Relaxed point defects in In5P3Te3 (Cm)

Each is one defect in a periodic cell, named by the atoms that it adds and removes. Nearby atoms may have rearranged, and its site needn't be the most stable one. Unless it was free, the lattice is the bulk crystal's, which may come from another functional.

One interstitial Te atom (In25P15Te16, charge -2), relaxed in r2SCAN:
56
Lattice="-9.8364 0 7.0702 0 12.7812 0 -8.6115 6.3906 -7.0706" pbc="T T T"
In -8.51 10.65 -6.952
P -8.649 6.398 -4.76
P -8.579 10.644 -4.411
P -8.612 14.886 -4.43
P -4.965 4.236 -3.885
In -9.797 8.443 -3.792
In -10.01 12.765 -3.798
In -9.783 17.118 -3.81
In -6.364 6.378 -3.716
In -6.047 10.653 -3.731
In -6.157 14.741 -3.508
In -14.757 16.93 -1.747
Te -13.338 14.073 -1.356
Te -13.034 6.49 -1.039
Te -2.201 12.915 -1.003
Te -9.966 4.52 -0.932
Te -2.483 4.587 -0.87
Te -5.869 6.4 -0.869
Te -10.008 8.224 -0.917
Te -2.548 8.226 -0.909
Te -13.769 10.769 -0.925
Te -6.222 10.857 -0.882
Te -9.518 12.716 -0.948
Te -16.883 12.807 -0.913
Te -6.407 14.509 -0.649
In -3.723 2.231 0.007
In -14.741 8.34 0.046
In -11.132 10.641 0.005
In -3.555 10.682 -0.027
In -11.106 14.924 0.02
In -7.377 4.258 0.097
In -7.427 8.52 0.079
In -18.322 14.994 0.08
Te -14.391 15.917 0.933
P -3.658 6.298 2.125
P -11.084 6.381 2.289
P -7.422 12.796 2.298
P -14.867 12.759 2.403
P -3.675 2.165 2.545
P -11.14 10.655 2.544
P -3.668 10.714 2.506
P -7.399 4.291 2.646
P -14.764 8.422 2.605
P -7.391 8.541 2.608
P -11.071 14.911 2.579
In -4.777 8.425 3.019
In -12.484 12.8 3.227
In -8.56 2.047 3.283
In -12.21 4.359 3.347
In -4.851 4.361 3.259
In -8.76 6.427 3.302
In -12.238 8.412 3.284
In -8.613 10.77 3.302
In -5.066 12.853 3.26
Te -9.042 11.061 6.115
Te -8.768 1.831 6.165

One interstitial Te atom (In25P15Te16, charge -1, atomic moments summing to 0.6 μB), relaxed in r2SCAN:
56
Lattice="-9.8364 0 7.0702 0 12.7812 0 -8.6115 6.3906 -7.0706" pbc="T T T"
In -8.504 10.648 -6.935
P -8.641 6.38 -4.781
P -8.571 10.637 -4.401
P -8.608 14.891 -4.425
In -9.779 8.429 -3.808
In -10 12.762 -3.812
In -9.785 17.118 -3.801
P -4.952 4.235 -3.736
In -6.361 6.385 -3.73
In -6.042 10.645 -3.729
In -6.172 14.714 -3.47
In -14.762 16.971 -1.505
Te -13.467 14.242 -1.401
Te -13.099 6.486 -1.1
Te -9.562 12.758 -0.96
Te -2.193 12.882 -1.002
Te -9.995 4.51 -0.932
Te -2.467 4.59 -0.853
Te -5.89 6.384 -0.872
Te -10.011 8.218 -0.937
Te -2.542 8.243 -0.915
Te -13.723 10.836 -0.945
Te -6.262 10.854 -0.885
Te -16.879 12.797 -0.911
Te -6.381 14.5 -0.623
In -3.691 2.231 -0.001
In -14.742 8.412 0.034
In -11.099 10.634 -0.011
In -3.597 10.681 -0.033
In -11.16 14.926 0.029
In -7.398 4.241 0.093
In -7.432 8.498 0.067
In -18.33 14.965 0.088
Te -14.373 15.968 1.093
P -3.64 6.286 2.099
P -11.077 6.37 2.282
P -7.423 12.777 2.281
P -14.867 12.755 2.413
P -3.66 2.166 2.534
P -11.143 10.648 2.527
P -3.672 10.706 2.499
P -7.398 4.28 2.64
P -14.75 8.422 2.592
P -7.39 8.521 2.593
P -11.059 14.898 2.589
In -4.769 8.406 2.933
In -4.852 4.364 3.236
In -8.63 10.745 3.226
In -12.481 12.795 3.231
In -5.054 12.861 3.177
In -8.548 2.031 3.279
In -8.76 6.409 3.309
In -12.225 8.401 3.275
In -12.171 4.354 3.374
Te -8.961 11.016 6.059
Te -8.757 1.84 6.16

One interstitial In atom (In26P15Te15, charge +3), relaxed in r2SCAN:
56
Lattice="-9.8364 0 7.0702 0 12.7812 0 -8.6115 6.3906 -7.0706" pbc="T T T"
In -8.684 10.546 -6.961
In -8.688 15.093 -6.963
P -8.624 6.432 -4.811
P -8.635 10.678 -4.441
P -8.624 14.96 -4.443
In -9.784 8.436 -3.787
In -9.982 12.826 -3.804
In -9.786 17.201 -3.801
In -6.344 6.438 -3.746
In -6.153 10.627 -3.729
In -6.152 15.013 -3.711
Te -13.505 10.662 -1.053
Te -13.493 15.009 -1.059
Te -13.216 6.44 -0.96
Te -9.528 12.815 -0.968
Te -9.965 4.623 -0.935
Te -2.624 4.579 -0.918
Te -5.816 6.441 -0.937
Te -9.993 8.229 -0.919
Te -2.631 8.267 -0.906
Te -6.306 11 -0.917
Te -2.139 12.825 -0.917
Te -6.317 14.626 -0.9
In -3.689 2.163 0.026
In -7.344 4.299 -0.014
In -7.366 8.569 -0.015
In -3.683 10.701 0.023
In -14.824 8.439 0.124
In -10.897 10.657 0.105
In -10.881 14.99 0.099
In -14.825 17.232 0.133
In -14.743 12.844 0.183
P -11.107 6.431 2.249
P -3.648 6.432 2.197
P -7.389 12.825 2.238
P -7.371 4.294 2.541
P -7.374 8.568 2.538
P -3.684 2.144 2.576
P -14.74 4.348 2.648
P -14.731 8.513 2.642
P -11.038 10.672 2.624
P -3.692 10.721 2.573
P -11.032 14.967 2.618
P -14.766 12.823 2.665
In -4.843 4.398 3.041
In -8.728 6.43 3.033
In -4.847 8.465 3.037
In -8.496 2.069 3.262
In -12.197 4.403 3.3
In -12.195 8.454 3.312
In -8.497 10.796 3.253
In -12.271 12.821 3.329
In -5.088 12.829 3.254
Te -8.643 6.428 6.017
Te -8.767 1.85 6.125
Te -8.759 10.992 6.115

One interstitial In atom (In26P15Te15, charge +1), loosely relaxed in r2SCAN:
56
Lattice="-9.8364 0 7.0702 0 12.7812 0 -8.6115 6.3906 -7.0706" pbc="T T T"
In -8.718 10.466 -6.992
In -8.604 14.965 -7.025
P -8.632 6.409 -4.807
P -8.642 10.641 -4.469
P -8.635 14.918 -4.458
In -6.316 6.43 -3.819
In -9.799 8.414 -3.783
In -6.139 10.613 -3.775
In -10.01 12.8 -3.825
In -9.799 17.156 -3.832
In -6.154 14.96 -3.584
Te -13.356 14.932 -1.243
Te -2.666 4.5 -0.961
Te -9.912 4.591 -0.953
Te -13.289 6.397 -0.967
Te -5.842 6.452 -0.979
Te -9.542 12.729 -0.99
Te -10.056 8.231 -0.926
Te -2.62 8.277 -0.94
Te -6.32 10.914 -0.946
Te -13.724 11.046 -0.925
Te -2.118 12.86 -0.917
Te -6.38 14.59 -0.793
In -3.67 10.715 -0.055
In -7.31 4.313 0.026
In -7.432 8.534 -0.002
In -14.727 8.591 -0.005
In -11.113 10.664 0.016
In -10.864 14.948 0.031
In -3.739 2.137 0.075
In -14.84 17.049 0.077
In -15.429 14.008 0.574
P -3.673 6.334 2.163
P -11.152 6.41 2.186
P -7.393 12.802 2.239
P -14.736 8.506 2.545
P -7.378 8.508 2.54
P -3.694 10.714 2.485
P -3.709 2.142 2.624
P -14.758 4.308 2.641
P -7.371 4.283 2.567
P -11.059 10.646 2.56
P -11.042 14.929 2.563
P -14.751 12.772 2.765
In -8.787 6.384 3.028
In -4.801 8.439 2.96
In -8.521 2.055 3.249
In -12.216 4.371 3.25
In -8.523 10.745 3.183
In -4.857 4.39 3.265
In -12.224 8.436 3.271
In -12.29 12.786 3.315
In -5.088 12.796 3.261
Te -8.696 6.239 5.895
Te -8.783 10.928 6.036
Te -8.715 1.805 6.111

P in place of one In atom (In24P16Te15, charge +2), relaxed in r2SCAN:
55
Lattice="-9.8364 0 7.0702 0 12.7812 0 -8.6115 6.3906 -7.0706" pbc="T T T"
In -8.633 14.894 -7.047
P -8.545 6.433 -4.806
P -8.544 10.636 -4.482
P -8.638 14.9 -4.493
In -6.225 6.371 -3.762
In -9.777 8.436 -3.836
In -5.994 10.761 -3.798
In -9.954 12.752 -3.764
In -6.103 14.81 -3.836
In -9.732 17.173 -3.824
Te -2.654 8.241 -1.16
Te -13.233 6.331 -1.046
Te -9.983 8.162 -0.964
Te -6.286 10.937 -0.958
Te -13.678 10.964 -0.994
Te -16.957 12.784 -0.995
Te -2.134 12.798 -0.965
Te -13.671 14.607 -0.964
Te -6.324 14.617 -0.961
Te -9.999 4.515 -0.928
Te -2.566 4.532 -0.947
Te -5.833 6.374 -0.925
Te -9.564 12.696 -0.875
In -3.708 2.139 -0.003
In -7.393 4.243 0.019
In -14.6 8.52 -0.029
In -7.373 8.529 -0.016
In -11.115 10.523 -0.011
In -18.397 10.611 0.037
In -3.675 10.668 -0.007
In -11.057 14.886 0.028
In -14.762 17.013 -0.022
P -3.638 6.426 2.233
P -14.771 12.793 2.204
P -7.495 12.747 2.255
P -11.268 6.729 2.385
P -3.718 2.127 2.546
P -14.779 4.255 2.532
P -7.33 8.529 2.537
P -3.652 10.678 2.535
P -7.456 4.313 2.573
P -14.448 8.505 2.61
P -11.219 10.41 2.619
P -11.064 14.93 2.588
In -4.876 4.391 3.17
In -8.771 6.504 3.247
In -4.788 8.449 3.249
P -12.257 8.49 3.242
In -5.12 12.768 3.176
In -8.534 2.043 3.298
In -12.303 4.374 3.264
In -8.554 10.663 3.298
In -12.511 12.803 3.297
Te -8.793 10.911 6.141
Te -8.664 1.814 6.203

Te in place of one In atom (In24P15Te16, charge +3), loosely relaxed in r2SCAN:
55
Lattice="-9.8364 0 7.0702 0 12.7812 0 -8.6115 6.3906 -7.0706" pbc="T T T"
In -8.666 14.855 -6.872
P -8.601 6.442 -4.857
P -8.546 10.674 -4.519
P -8.497 15.019 -4.358
P -12.269 17.218 -4.42
In -6.28 6.352 -3.871
In -9.741 8.468 -3.837
In -6.016 10.794 -3.835
In -5.982 14.836 -3.788
In -9.736 12.857 -3.747
In -9.735 17.235 -3.746
Te -13.673 11.012 -1.167
Te -2.594 4.366 -0.982
Te -13.262 6.349 -1.016
Te -5.933 6.319 -1.028
Te -10.009 8.172 -0.996
Te -6.226 10.867 -0.977
Te -2.144 12.593 -0.985
Te -17.014 12.806 -0.999
Te -13.701 14.582 -0.957
Te -10.031 4.547 -0.874
Te -9.533 12.738 -0.905
Te -6.301 14.537 -0.949
In -14.682 8.571 -0.18
In -7.389 8.504 -0.052
In -11.116 10.578 -0.147
In -3.671 1.961 -0.034
In -7.41 4.166 -0.039
Te -2.857 7.738 -0.034
In -18.414 10.607 -0.005
In -11.076 14.891 0.014
In -14.812 17.007 -0.038
In -3.682 10.518 0.145
P -11.158 6.554 2.198
P -14.743 12.809 2.185
P -7.452 12.796 2.229
P -3.511 6.708 2.337
P -14.673 8.527 2.435
P -11.109 10.607 2.446
P -3.66 2.156 2.502
P -14.735 4.278 2.512
P -7.424 4.322 2.509
P -7.341 8.541 2.506
P -11.058 14.92 2.57
In -4.857 4.387 2.978
In -12.252 4.363 3.218
In -8.746 6.481 3.227
In -8.521 10.715 3.245
In -5.131 12.884 3.229
In -8.534 2.062 3.269
In -4.871 8.693 3.33
In -12.481 12.805 3.27
Te -12.276 8.499 3.414
Te -8.74 1.792 6.141
Te -8.853 10.823 6.102

Te in place of one In atom (In24P15Te16, charge +1), relaxed in r2SCAN:
55
Lattice="-9.8364 0 7.0702 0 12.7812 0 -8.6115 6.3906 -7.0706" pbc="T T T"
In -8.63 14.933 -6.995
P -8.632 6.397 -4.836
P -8.589 10.671 -4.512
P -8.573 14.941 -4.453
In -6.333 6.307 -3.815
In -9.758 8.443 -3.846
In -6.067 10.76 -3.817
In -9.962 12.817 -3.842
In -6.067 14.803 -3.788
In -9.774 17.156 -3.796
Te -2.582 4.488 -0.968
Te -13.243 6.349 -0.982
Te -5.866 6.361 -0.99
Te -9.977 8.222 -0.983
Te -6.248 10.912 -0.957
Te -2.175 12.726 -0.993
Te -16.962 12.818 -1.003
Te -9.513 12.812 -1.003
Te -13.673 14.597 -0.953
Te -9.978 4.553 -0.907
Te -13.696 10.933 -0.944
Te -6.286 14.604 -0.925
Te -2.687 8.026 -0.489
In -14.732 8.498 -0.065
In -11.038 10.661 -0.138
In -3.668 2.094 0.02
In -7.363 4.229 0.029
In -7.359 8.526 -0.022
In -18.404 10.644 0.006
In -11.059 14.918 0.004
In -14.774 17 -0.012
In -3.645 10.584 0.067
P -11.143 6.497 2.2
P -14.776 12.783 2.233
P -7.396 12.811 2.248
P -3.703 6.378 2.293
P -11 10.729 2.409
P -14.77 4.244 2.543
P -14.795 8.463 2.503
P -7.342 8.518 2.531
P -3.68 2.127 2.566
P -7.415 4.293 2.573
P -3.689 10.692 2.609
P -11.061 14.928 2.561
In -12.268 4.357 3.238
In -8.751 6.45 3.23
In -8.469 10.737 3.224
In -12.466 12.813 3.236
In -5.071 12.802 3.24
In -8.538 2.054 3.264
In -4.868 4.352 3.258
In -4.814 8.445 3.257
Te -12.256 8.526 3.352
Te -8.761 1.823 6.13
Te -8.768 10.903 6.079

Te in place of one In atom (In24P15Te16, charge +2, atomic moments summing to 0.5 μB), relaxed in r2SCAN:
55
Lattice="-9.8364 0 7.0702 0 12.7812 0 -8.6115 6.3906 -7.0706" pbc="T T T"
In -8.659 14.901 -6.959
P -8.608 6.423 -4.842
P -8.565 10.669 -4.514
P -8.545 14.978 -4.423
In -6.299 6.322 -3.835
In -9.752 8.455 -3.84
In -6.043 10.781 -3.815
In -9.859 12.836 -3.806
In -6.037 14.815 -3.792
In -9.757 17.196 -3.777
Te -2.585 4.433 -0.965
Te -13.248 6.347 -0.998
Te -5.892 6.333 -1
Te -9.991 8.196 -0.984
Te -6.244 10.898 -0.96
Te -13.692 10.973 -1.048
Te -2.158 12.672 -0.992
Te -16.974 12.816 -1
Te -9.522 12.777 -0.96
Te -13.685 14.588 -0.958
Te -10.006 4.547 -0.892
Te -6.299 14.57 -0.939
Te -2.766 7.906 -0.321
In -14.696 8.534 -0.112
In -11.078 10.62 -0.148
In -3.677 2.033 -0.006
In -7.39 4.196 0
In -7.369 8.512 -0.039
In -18.401 10.631 0.002
In -11.067 14.902 0.009
In -14.79 17 -0.03
In -3.659 10.557 0.088
P -11.16 6.533 2.211
P -14.76 12.793 2.21
P -7.426 12.805 2.238
P -3.622 6.516 2.336
P -11.059 10.67 2.422
P -3.674 2.137 2.536
P -14.754 4.253 2.525
P -7.426 4.305 2.547
P -14.718 8.496 2.483
P -7.343 8.529 2.517
P -3.674 10.754 2.62
P -11.057 14.928 2.568
In -4.866 4.366 3.125
In -12.267 4.357 3.238
In -8.749 6.468 3.235
In -8.495 10.726 3.231
In -5.101 12.836 3.236
In -8.534 2.056 3.277
In -4.838 8.558 3.285
In -12.474 12.815 3.254
Te -12.26 8.515 3.392
Te -8.742 1.809 6.147
Te -8.806 10.87 6.086

In in place of one P atom (In26P14Te15, charge -2), relaxed in r2SCAN:
55
Lattice="-9.8364 0 7.0702 0 12.7812 0 -8.6115 6.3906 -7.0706" pbc="T T T"
In -8.585 10.639 -6.974
In -8.587 14.912 -6.986
In -8.597 6.37 -5.607
P -8.619 14.914 -4.457
P -8.626 10.652 -4.448
In -9.733 17.271 -3.874
In -6.414 6.425 -3.827
In -9.693 8.268 -3.841
In -6.092 10.744 -3.848
In -9.948 12.787 -3.844
In -6.087 14.841 -3.84
Te -13.251 6.392 -0.976
Te -6.288 10.894 -0.96
Te -16.958 12.773 -0.99
Te -9.557 12.798 -0.964
Te -2.237 12.778 -1.001
Te -9.967 4.529 -0.926
Te -2.567 4.497 -0.93
Te -5.8 6.373 -0.93
Te -10.006 8.255 -0.891
Te -2.579 8.254 -0.924
Te -13.65 10.92 -0.935
Te -13.658 14.639 -0.937
Te -6.277 14.644 -0.95
In -7.36 4.276 0.018
In -7.371 8.48 -0.009
In -11.041 14.941 0.043
In -3.692 2.143 0.102
In -14.706 8.534 0.093
In -3.703 10.627 0.087
In -11.035 10.663 0.055
In -14.706 17.036 0.091
P -14.82 12.79 2.227
P -7.393 12.785 2.237
P -11.119 6.396 2.29
P -3.697 6.391 2.301
P -7.393 8.479 2.538
P -3.722 2.138 2.634
P -14.708 4.265 2.621
P -7.39 4.286 2.567
P -14.694 8.54 2.624
P -3.741 10.634 2.62
P -11.06 10.71 2.603
P -11.042 14.875 2.594
In -8.511 2.045 3.232
In -4.867 4.356 3.249
In -8.792 6.385 3.224
In -4.876 8.42 3.249
In -8.511 10.722 3.172
In -12.509 12.813 3.224
In -5.084 12.786 3.231
In -12.203 4.312 3.256
In -12.198 8.479 3.268
Te -8.672 10.843 6.034
Te -8.705 1.874 6.098

In in place of one P atom (In26P14Te15, charge -1, atomic moments summing to 0.5 μB), relaxed in r2SCAN:
55
Lattice="-9.8364 0 7.0702 0 12.7812 0 -8.6115 6.3906 -7.0706" pbc="T T T"
In -8.578 10.672 -7.009
In -8.581 14.886 -7.01
In -8.628 6.407 -5.231
P -8.602 10.742 -4.48
P -8.595 14.828 -4.481
In -6.191 6.398 -3.911
In -9.829 8.525 -3.926
In -9.816 17.054 -3.942
In -6.069 10.751 -3.82
In -10.011 12.789 -3.814
In -6.067 14.817 -3.816
Te -9.968 4.519 -1.019
Te -13.236 6.395 -0.958
Te -5.843 6.39 -0.986
Te -9.991 8.266 -1.006
Te -6.294 10.922 -0.951
Te -16.928 12.779 -1.022
Te -9.559 12.789 -0.965
Te -2.572 4.509 -0.941
Te -2.581 8.237 -0.926
Te -13.657 10.931 -0.937
Te -2.207 12.776 -0.93
Te -13.659 14.617 -0.94
Te -6.303 14.631 -0.947
In -7.377 4.277 -0.003
In -7.385 8.507 -0.021
In -11.037 10.641 0.04
In -11.038 14.945 0.031
In -3.714 2.151 0.066
In -14.705 8.543 0.075
In -3.71 10.615 0.069
In -14.693 17.019 0.069
P -11.112 6.388 2.256
P -3.726 6.39 2.272
P -14.767 12.783 2.263
P -7.382 12.782 2.281
P -7.419 8.492 2.537
P -3.785 2.178 2.603
P -14.653 4.216 2.603
P -7.422 4.285 2.552
P -14.648 8.572 2.61
P -3.783 10.601 2.604
P -11.034 10.686 2.596
P -11.018 14.869 2.587
In -8.797 6.392 3.208
In -4.916 8.395 3.249
In -8.51 10.739 3.241
In -8.508 2.035 3.275
In -12.157 4.305 3.258
In -4.92 4.388 3.25
In -12.163 8.462 3.272
In -12.451 12.79 3.257
In -5.066 12.782 3.26
Te -8.705 10.892 6.142
Te -8.73 1.846 6.179

In in place of one Te atom (In26P15Te14, charge +1), relaxed in r2SCAN:
55
Lattice="-9.8364 0 7.0702 0 12.7812 0 -8.6115 6.3906 -7.0706" pbc="T T T"
P -8.706 6.382 -4.785
P -8.661 10.664 -4.543
P -8.655 14.9 -4.539
In -6.313 6.409 -4.159
In -10.028 12.783 -3.95
In -9.811 8.457 -3.799
In -6.125 10.793 -3.817
In -6.132 14.779 -3.79
In -9.809 17.102 -3.777
Te -9.648 12.782 -1.095
Te -2.697 4.466 -0.992
Te -9.766 8.214 -0.956
Te -2.683 8.281 -0.994
Te -6.334 11.046 -0.961
Te -16.971 12.774 -1.023
Te -2.164 12.786 -1.004
Te -9.762 4.584 -0.936
Te -13.21 6.406 -0.943
Te -13.64 10.936 -0.923
Te -6.369 14.468 -0.94
Te -13.64 14.666 -0.916
In -6.998 8.453 -0.101
In -3.773 2.046 0.023
In -7.013 4.274 -0.032
In -0.015 4.258 -0.009
In -5.054 6.356 -0.016
In -14.772 8.548 -0.017
In -10.991 10.57 -0.018
In -3.741 10.717 0.018
In -10.979 15.002 -0.012
In -14.766 17.05 0.008
P -11.106 6.385 2.224
P -14.813 12.795 2.208
P -7.411 12.78 2.257
P -3.891 6.398 2.396
P -7.435 8.519 2.5
P -11.098 10.663 2.534
P -11.091 14.892 2.542
P -3.722 2.117 2.58
P -14.801 4.248 2.588
P -7.455 4.224 2.552
P -14.788 8.553 2.555
P -3.719 10.672 2.577
In -8.576 2.019 3.246
In -12.243 4.349 3.176
In -8.765 6.385 3.188
In -12.243 8.425 3.177
In -8.565 10.726 3.187
In -12.49 12.784 3.201
In -4.994 4.256 3.31
In -4.992 8.539 3.307
In -5.102 12.786 3.279
Te -8.792 1.828 6.129
Te -8.764 10.915 6.078
In -9.842 8.522 7.06

In in place of one Te atom (In26P15Te14, charge +3), loosely relaxed in r2SCAN:
55
Lattice="-9.8364 0 7.0702 0 12.7812 0 -8.6115 6.3906 -7.0706" pbc="T T T"
P -8.565 6.37 -4.806
P -8.617 10.696 -4.542
P -8.586 14.901 -4.505
In -9.767 8.445 -4.22
In -9.776 17.118 -3.931
In -6.23 6.423 -3.842
In -6.093 10.763 -3.827
In -10 12.806 -3.829
In -6.062 14.824 -3.84
Te -9.903 4.511 -1.015
Te -2.651 4.583 -1.028
Te -13.237 6.547 -1.032
Te -5.953 6.468 -0.974
Te -6.415 10.849 -0.971
Te -13.565 10.917 -1.007
Te -9.548 12.719 -0.973
Te -2.195 12.731 -1.02
Te -6.317 14.581 -0.975
Te -13.66 14.669 -1.024
Te -2.573 8.207 -0.914
Te -16.829 12.771 -0.923
In -3.682 2.135 -0.102
In -7.281 4.224 0.02
In -10.521 7.297 0.022
In -14.815 8.643 0.042
In -3.746 10.607 -0.04
In -18.372 14.946 0.015
In -11.084 14.877 0.024
In -14.666 17.053 0.019
In -7.579 8.486 0.051
In -11.04 10.576 0.083
P -3.679 6.42 2.195
P -14.778 12.781 2.223
P -7.377 12.806 2.251
P -3.68 2.149 2.474
P -11.013 6.469 2.468
P -3.677 10.678 2.509
P -14.733 4.284 2.554
P -7.35 4.281 2.56
P -14.735 8.554 2.575
P -7.377 8.56 2.59
P -11.013 10.672 2.613
P -11.025 14.9 2.554
In -5.018 12.804 3.111
In -12.232 4.293 3.187
In -4.817 4.388 3.162
In -4.817 8.455 3.17
In -12.464 12.808 3.209
In -8.489 2.06 3.253
In -8.61 6.416 3.331
In -12.252 8.542 3.342
In -8.489 10.791 3.303
Te -8.785 1.882 6.114
Te -8.684 10.985 6.161
In -9.862 4.314 7.035

In in place of one Te atom (In26P15Te14, charge -1), relaxed in r2SCAN:
55
Lattice="-9.8364 0 7.0702 0 12.7812 0 -8.6115 6.3906 -7.0706" pbc="T T T"
P -8.509 6.405 -4.748
P -8.642 10.669 -4.499
P -8.638 14.905 -4.497
In -10.045 12.789 -3.87
In -9.734 8.408 -3.791
In -6.08 10.747 -3.821
In -6.083 14.815 -3.806
In -9.739 17.174 -3.808
In -6.14 6.397 -3.721
Te -2.709 4.489 -1.001
Te -13.228 6.387 -0.976
In -5.586 6.4 -0.992
Te -2.727 8.244 -0.992
Te -13.631 10.925 -0.979
Te -6.333 11.015 -0.955
Te -16.979 12.767 -0.958
Te -9.594 12.776 -1.021
Te -2.16 12.785 -1.002
Te -13.604 14.627 -0.985
Te -9.807 4.559 -0.933
Te -9.819 8.243 -0.919
Te -6.357 14.529 -0.941
In -3.755 2.072 0.009
In -0.056 4.252 0.031
In -14.757 8.549 -0.043
In -0.059 8.498 0.033
In -11.01 10.592 0.008
In -3.737 10.698 -0.004
In -10.986 14.987 -0.003
In -14.748 16.997 -0.041
In -7.077 4.326 0.065
In -7.087 8.463 0.081
P -3.772 6.391 2.204
P -14.796 12.787 2.237
P -11.079 6.39 2.264
P -7.403 12.782 2.297
P -14.753 4.227 2.484
P -14.745 8.552 2.484
P -3.666 2.115 2.565
P -7.405 4.231 2.629
P -7.402 8.551 2.644
P -11.072 10.673 2.559
P -3.671 10.672 2.552
P -11.057 14.892 2.551
In -12.252 4.332 3.174
In -4.878 4.337 3.234
In -8.743 6.391 3.235
In -12.251 8.445 3.185
In -4.87 8.452 3.229
In -12.469 12.792 3.204
In -5.058 12.786 3.245
In -8.549 2.034 3.288
In -8.557 10.75 3.28
Te -8.797 1.832 6.157
Te -8.788 10.906 6.153

In in place of one Te atom (In26P15Te14, charge -3), relaxed in r2SCAN:
55
Lattice="-9.8364 0 7.0702 0 12.7812 0 -8.6115 6.3906 -7.0706" pbc="T T T"
In -8.572 10.588 -7.031
In -8.557 14.965 -7.023
P -8.63 6.376 -4.811
P -8.621 10.639 -4.48
P -8.621 14.898 -4.481
In -9.801 8.394 -3.821
In -6.069 10.714 -3.785
In -10.029 12.77 -3.839
In -6.068 14.818 -3.786
In -9.808 17.146 -3.821
In -6.409 6.394 -3.406
Te -9.946 4.481 -0.962
Te -2.563 4.516 -0.963
Te -13.198 6.378 -0.979
Te -9.953 8.269 -0.957
Te -2.536 8.313 -0.966
Te -13.671 10.911 -1.003
Te -16.967 12.781 -0.971
Te -9.573 12.788 -0.959
Te -2.185 12.811 -0.974
Te -13.695 14.631 -1.014
Te -6.35 10.934 -0.94
Te -6.374 14.623 -0.936
In -5.154 6.419 -0.827
In -7.149 4.594 -0.147
In -7.148 8.213 -0.101
In -3.776 2.147 -0.016
In -14.7 8.52 0.042
In -11.052 10.621 -0.001
In -3.749 10.679 -0.011
In -11.08 14.937 -0.002
In -14.72 17.037 0.036
P -3.751 6.376 2.199
P -11.109 6.381 2.279
P -14.808 12.767 2.251
P -7.429 12.767 2.286
P -3.725 2.128 2.54
P -7.442 4.26 2.494
P -7.457 8.522 2.527
P -3.729 10.642 2.542
P -14.81 4.282 2.561
P -14.807 8.467 2.569
P -11.099 10.66 2.559
P -11.095 14.896 2.557
In -8.549 2.071 3.218
In -12.299 4.34 3.205
In -4.946 4.347 3.188
In -8.759 6.381 3.232
In -12.293 8.432 3.199
In -4.947 8.421 3.176
In -12.488 12.781 3.233
In -5.088 12.782 3.243
In -8.56 10.713 3.272
Te -8.677 1.827 6.095
Te -8.718 10.971 6.151

In in place of one Te atom (In26P15Te14, charge +2, atomic moments summing to 0.5 μB), relaxed in r2SCAN:
55
Lattice="-9.8364 0 7.0702 0 12.7812 0 -8.6115 6.3906 -7.0706" pbc="T T T"
P -8.71 6.382 -4.821
P -8.659 10.654 -4.54
P -8.651 14.9 -4.545
In -6.317 6.406 -4.206
In -9.993 12.781 -3.927
In -9.805 8.447 -3.812
In -6.129 10.782 -3.832
In -6.128 14.795 -3.82
In -9.801 17.104 -3.805
Te -9.607 12.782 -1.08
Te -2.713 4.468 -0.997
Te -9.81 4.592 -0.956
Te -13.227 6.415 -0.951
Te -9.811 8.176 -0.959
Te -2.697 8.291 -1.005
Te -6.339 10.927 -0.961
Te -16.97 12.761 -1.013
Te -2.174 12.781 -1.001
Te -6.355 14.585 -0.959
Te -13.627 10.938 -0.917
Te -13.643 14.656 -0.901
In -3.759 2.046 0.038
In -7.123 4.327 0.002
In -0.024 4.26 -0.003
In -4.907 6.373 0.018
In -7.119 8.412 -0.014
In -14.785 8.557 -0.028
In -10.976 10.58 -0.02
In -3.741 10.719 0.038
In -10.982 14.982 -0.009
In -14.771 17.052 -0.009
P -11.1 6.387 2.211
P -14.809 12.791 2.223
P -7.407 12.779 2.232
P -3.854 6.403 2.438
P -14.79 8.55 2.542
P -11.094 10.657 2.53
P -11.09 14.901 2.543
P -3.717 2.11 2.588
P -14.798 4.256 2.568
P -7.424 4.254 2.565
P -7.416 8.502 2.552
P -3.717 10.677 2.588
In -12.252 8.423 3.148
In -8.571 2.02 3.213
In -12.252 4.358 3.154
In -8.783 6.383 3.212
In -8.568 10.738 3.179
In -12.481 12.784 3.202
In -4.957 4.254 3.327
In -4.961 8.543 3.336
In -5.11 12.787 3.281
Te -8.802 1.846 6.094
Te -8.773 10.895 6.06
In -9.845 8.504 7.059
